Relaxed surfaces of TiSe4Li3Tl (Pnma)

Miller indices refer to the conventional cell with roughly a = 14.2 Å, b = 8.5 Å, c = 7.3 Å. A slab's termination, or an adsorbate's site, needn't be the most stable one. Unless it was free, the lattice is the bulk crystal's, which may come from another functional.

A (101) slab (24 Li, 32 Se, 8 Ti and 8 Tl atoms), relaxed in r2SCAN+rVV10:
72
Lattice="8.5449 0 0 0 16.0242 0 0 0 28.1918" pbc="T T F"
Tl 4.256 1.362 7.494
Tl 4.327 10.262 7.788
Se 8.328 14.407 8.23
Se 4.389 14.497 8.197
Li 4.192 6.539 8.806
Li 0.08 6.878 8.764
Se 6.325 7.823 8.776
Se 2.245 8.075 8.799
Li 1.989 15.293 9.142
Ti 6.416 15.157 9.327
Se 6.393 1.551 9.603
Se 2.177 1.809 9.81
Li 0.03 13.33 10.495
Li 4.131 13.476 10.538
Li 6.459 9.69 10.57
Li 8.447 2.67 10.658
Ti 2.15 9.563 10.712
Se 0.176 10.814 10.684
Se 4.142 10.912 10.694
Se 8.437 5.291 10.788
Ti 6.413 6.542 10.805
Li 4.406 2.607 10.864
Se 4.446 5.2 10.944
Li 2.191 6.448 10.987
Se 6.382 14.159 11.521
Se 2.064 14.429 11.664
Ti 2.119 0.778 11.954
Li 6.386 0.629 12.063
Se 6.439 8.087 12.629
Se 2.171 8.312 12.74
Se 0.099 1.457 13.024
Li 4.39 9.661 12.994
Li 8.511 9.675 12.97
Se 4.129 1.325 13.12
Tl 0.043 6.135 14.052
Tl 4.315 6.2 14.14
Tl 4.214 14.146 14.087
Tl 8.487 14.213 14.105
Se 8.402 11.009 15.072
Li 0.118 2.674 15.198
Li 4.239 2.66 15.222
Se 4.372 10.878 15.168
Se 6.444 4.022 15.452
Se 2.167 4.248 15.563
Li 2.113 11.706 16.129
Ti 6.392 11.557 16.238
Se 6.337 13.93 16.528
Se 2.11 14.199 16.671
Li 6.463 5.886 17.204
Se 0.174 7.135 17.248
Li 0.133 9.728 17.327
Ti 2.141 5.793 17.387
Se 4.165 7.044 17.404
Se 8.415 1.423 17.498
Se 4.449 1.521 17.508
Ti 6.422 2.771 17.48
Li 4.174 9.665 17.534
Li 2.187 2.645 17.622
Li 8.403 14.883 17.654
Li 4.302 15.029 17.697
Se 6.449 10.526 18.382
Se 2.121 10.784 18.589
Ti 2.144 13.202 18.864
Li 6.261 13.066 19.05
Se 6.518 4.26 19.393
Se 2.053 4.512 19.416
Li 4.353 5.457 19.428
Li 8.464 5.796 19.386
Se 0.116 13.862 19.995
Se 4.055 13.952 19.962
Tl 0.054 2.073 20.404
Tl 8.529 10.973 20.698

A (101) slab (24 Li, 32 Se, 8 Ti and 8 Tl atoms), relaxed in r2SCAN+rVV10 with the first 22 atoms held:
72
Lattice="8.5449 0 0 0 16.0242 0 0 0 27.2939" pbc="T T F"
Se 6.409 14.147 11.513
Se 2.136 14.417 11.655
Ti 2.136 0.762 12.036
Li 6.409 0.617 12.215
Se 6.409 8.094 12.579
Se 2.136 8.36 12.73
Li 4.378 9.676 12.85
Li 8.44 9.676 12.85
Se 0.137 1.336 13.198
Se 4.135 1.336 13.198
Tl 0 6.167 14.096
Tl 4.272 6.167 14.096
Tl 0 14.179 14.096
Tl 4.272 14.179 14.096
Se 4.409 10.999 14.994
Se 8.408 10.999 14.994
Li 0.105 2.659 15.342
Li 4.167 2.659 15.342
Se 6.409 3.975 15.462
Se 2.136 4.241 15.613
Li 2.136 11.718 15.977
Ti 6.409 11.573 16.156
Tl 0.044 1.444 7.616
Tl 4.229 1.444 7.616
Tl 4.286 10.581 7.767
Tl 8.532 10.581 7.767
Se 4.413 14.524 8.213
Se 8.404 14.524 8.213
Li 0.084 6.871 8.636
Li 4.189 6.871 8.636
Se 2.136 8.296 8.636
Se 6.409 8.049 8.651
Li 2.136 15.275 9.287
Ti 6.409 15.159 9.395
Se 6.409 1.567 9.697
Se 2.136 1.863 9.863
Se 4.423 5.321 10.55
Se 8.394 5.321 10.55
Li 6.409 9.742 10.609
Li 0.108 13.473 10.612
Li 4.165 13.473 10.612
Ti 6.409 6.65 10.667
Ti 2.136 9.59 10.712
Se 0.16 10.953 10.651
Se 4.113 10.953 10.651
Li 4.355 2.801 11.062
Li 8.462 2.801 11.062
Li 2.136 6.369 11.1
Se 6.409 13.988 16.365
Se 2.136 14.263 16.383
Se 0.109 7.25 16.938
Se 4.163 7.25 16.938
Li 6.409 5.938 17.081
Ti 2.136 5.993 17.233
Li 0.116 9.801 17.359
Li 4.157 9.801 17.359
Se 4.405 1.623 17.633
Se 8.412 1.623 17.633
Ti 6.409 2.881 17.634
Li 4.338 15.134 17.576
Li 8.479 15.134 17.576
Li 2.136 2.776 18.054
Se 6.409 10.556 18.255
Se 2.136 10.809 18.36
Ti 2.136 13.174 18.641
Li 6.409 13.015 19.117
Se 6.409 4.624 19.274
Li 4.396 6.013 19.275
Li 8.421 6.013 19.275
Se 2.136 5.017 19.366
Se 0.192 13.884 19.729
Se 4.081 13.884 19.729

A (101) slab (24 Li, 32 Se, 8 Ti and 8 Tl atoms), relaxed in r2SCAN+rVV10 with the first 22 atoms held:
72
Lattice="8.5449 0 0 0 16.0242 0 0 0 27.2939" pbc="T T F"
Se 6.409 14.147 11.513
Se 2.136 14.417 11.655
Ti 2.136 0.762 12.036
Li 6.409 0.617 12.215
Se 6.409 8.094 12.579
Se 2.136 8.36 12.73
Li 4.378 9.676 12.85
Li 8.44 9.676 12.85
Se 0.137 1.336 13.198
Se 4.135 1.336 13.198
Tl 0 6.167 14.096
Tl 4.272 6.167 14.096
Tl 0 14.179 14.096
Tl 4.272 14.179 14.096
Se 4.409 10.999 14.994
Se 8.408 10.999 14.994
Li 0.105 2.659 15.342
Li 4.167 2.659 15.342
Se 6.409 3.975 15.462
Se 2.136 4.241 15.613
Li 2.136 11.718 15.977
Ti 6.409 11.573 16.156
Tl 0.039 1.474 7.624
Tl 4.233 1.474 7.624
Tl 4.345 10.465 7.758
Tl 8.473 10.465 7.758
Se 4.417 14.557 8.212
Se 8.401 14.557 8.212
Se 6.409 8.055 8.65
Se 2.136 8.355 8.559
Li 0.107 6.883 8.656
Li 4.165 6.883 8.656
Li 2.136 15.288 9.286
Ti 6.409 15.178 9.401
Se 6.409 1.586 9.71
Se 2.136 1.87 9.868
Se 4.415 5.319 10.546
Se 8.402 5.319 10.546
Li 6.409 9.743 10.627
Se 0.153 10.942 10.622
Se 4.119 10.942 10.622
Li 0.107 13.467 10.596
Li 4.165 13.467 10.596
Ti 6.409 6.647 10.674
Ti 2.136 9.577 10.697
Li 4.358 2.801 11.064
Li 8.459 2.801 11.064
Li 2.136 6.272 11.251
Se 6.409 13.986 16.371
Se 2.136 14.263 16.386
Se 0.109 7.251 16.933
Se 4.164 7.251 16.933
Li 6.409 5.938 17.079
Ti 2.136 5.995 17.231
Li 0.116 9.802 17.357
Li 4.156 9.802 17.357
Se 4.405 1.625 17.636
Se 8.412 1.625 17.636
Ti 6.409 2.883 17.635
Li 4.337 15.135 17.578
Li 8.48 15.135 17.578
Li 2.136 2.777 18.058
Se 6.409 10.553 18.254
Se 2.136 10.811 18.362
Ti 2.136 13.176 18.643
Li 6.409 13.013 19.107
Se 6.409 4.628 19.273
Li 4.396 6.016 19.273
Li 8.421 6.016 19.273
Se 2.136 5.022 19.366
Se 0.193 13.886 19.733
Se 4.08 13.886 19.733

A (001) slab (24 Li, 32 Se, 8 Ti and 8 Tl atoms), relaxed in r2SCAN+rVV10 with the first 28 atoms held:
72
Lattice="8.5449 0 0 0 14.059 0 0 0 29.4219" pbc="T T F"
Li 0.105 4.549 11.721
Li 4.167 4.549 11.721
Li 6.409 8.286 11.776
Ti 2.136 8.328 12.003
Tl 0 0 12.789
Tl 4.272 0 12.789
Ti 6.409 5.731 13.575
Li 2.136 5.773 13.802
Li 4.378 9.51 13.856
Li 8.44 9.51 13.856
Se 4.409 4.67 14.319
Se 8.408 4.67 14.319
Se 6.409 7.992 14.378
Se 2.136 8.298 14.383
Se 6.409 0.962 15.044
Se 2.136 1.268 15.039
Se 4.409 11.699 15.103
Se 8.408 11.699 15.103
Li 4.378 2.48 15.565
Li 8.44 2.48 15.565
Li 2.136 12.802 15.62
Ti 6.409 12.76 15.847
Tl 0 7.029 16.633
Tl 4.272 7.029 16.633
Ti 2.136 1.299 17.419
Li 6.409 1.257 17.646
Li 0.105 11.579 17.701
Li 4.167 11.579 17.701
Se 6.409 0.506 7.288
Se 2.136 0.947 7.367
Se 4.422 11.132 7.731
Se 8.395 11.132 7.731
Li 4.397 1.797 7.834
Li 8.421 1.797 7.834
Li 2.136 12.491 7.942
Ti 6.409 12.372 8.235
Tl 4.354 8.204 8.701
Tl 8.463 8.204 8.701
Ti 2.136 1.222 9.72
Li 6.409 1.056 9.864
Li 0.113 11.658 10.186
Li 4.16 11.658 10.186
Se 0.11 2.316 10.366
Se 4.163 2.316 10.366
Se 6.409 12.698 10.634
Se 2.136 13.066 10.653
Se 2.136 6.155 11.102
Se 6.409 5.818 11.202
Se 0.116 9.457 11.344
Se 4.157 9.457 11.344
Se 0.116 2.428 18.078
Se 4.157 2.428 18.078
Se 6.409 12.847 18.22
Se 2.136 13.185 18.32
Se 6.409 5.668 18.788
Se 2.136 6.037 18.769
Se 0.11 9.346 19.056
Se 4.163 9.346 19.056
Li 0.113 4.628 19.236
Li 4.16 4.628 19.236
Li 6.409 8.085 19.558
Ti 2.136 8.252 19.702
Tl 4.354 1.175 20.721
Tl 8.463 1.175 20.721
Ti 6.409 5.343 21.186
Li 2.136 5.462 21.48
Li 4.397 8.827 21.588
Li 8.421 8.827 21.588
Se 4.422 4.103 21.691
Se 8.395 4.103 21.691
Se 6.409 7.535 22.134
Se 2.136 7.977 22.055
